Relaxed structures from a DFT study of gaseous YBr3; name: yttrium tribromide

They can include metastable forms and fragments. An ion may have rearranged or come apart. Learned potentials proposed many of the starting structures.

The neutral form of YBr3 (3 Br and 1 Y atoms, singlet), relaxed in ωB97X-D3(BJ):
4
pbc="F F F"
Y 0 0 0.001
Br 1.231 -1.509 -1.681
Br 0.044 2.555 -0.295
Br -1.275 -1.047 1.975

The cation of YBr3 (3 Br and 1 Y atoms, charge +1, doublet), relaxed in ωB97X-D3(BJ):
4
pbc="F F F"
Y -0.5 -0.303 -0.735
Br 1.561 -1.485 -1.482
Br -0.132 2.06 0.357
Br -0.93 -0.271 1.861

The anion of YBr3 (3 Br and 1 Y atoms, charge -1, doublet), relaxed in ωB97X-D3(BJ):
4
pbc="F F F"
Y -0.273 -0.059 -0.189
Br 1.519 -1.462 -1.558
Br -0.149 2.585 -0.379
Br -1.098 -1.064 2.126
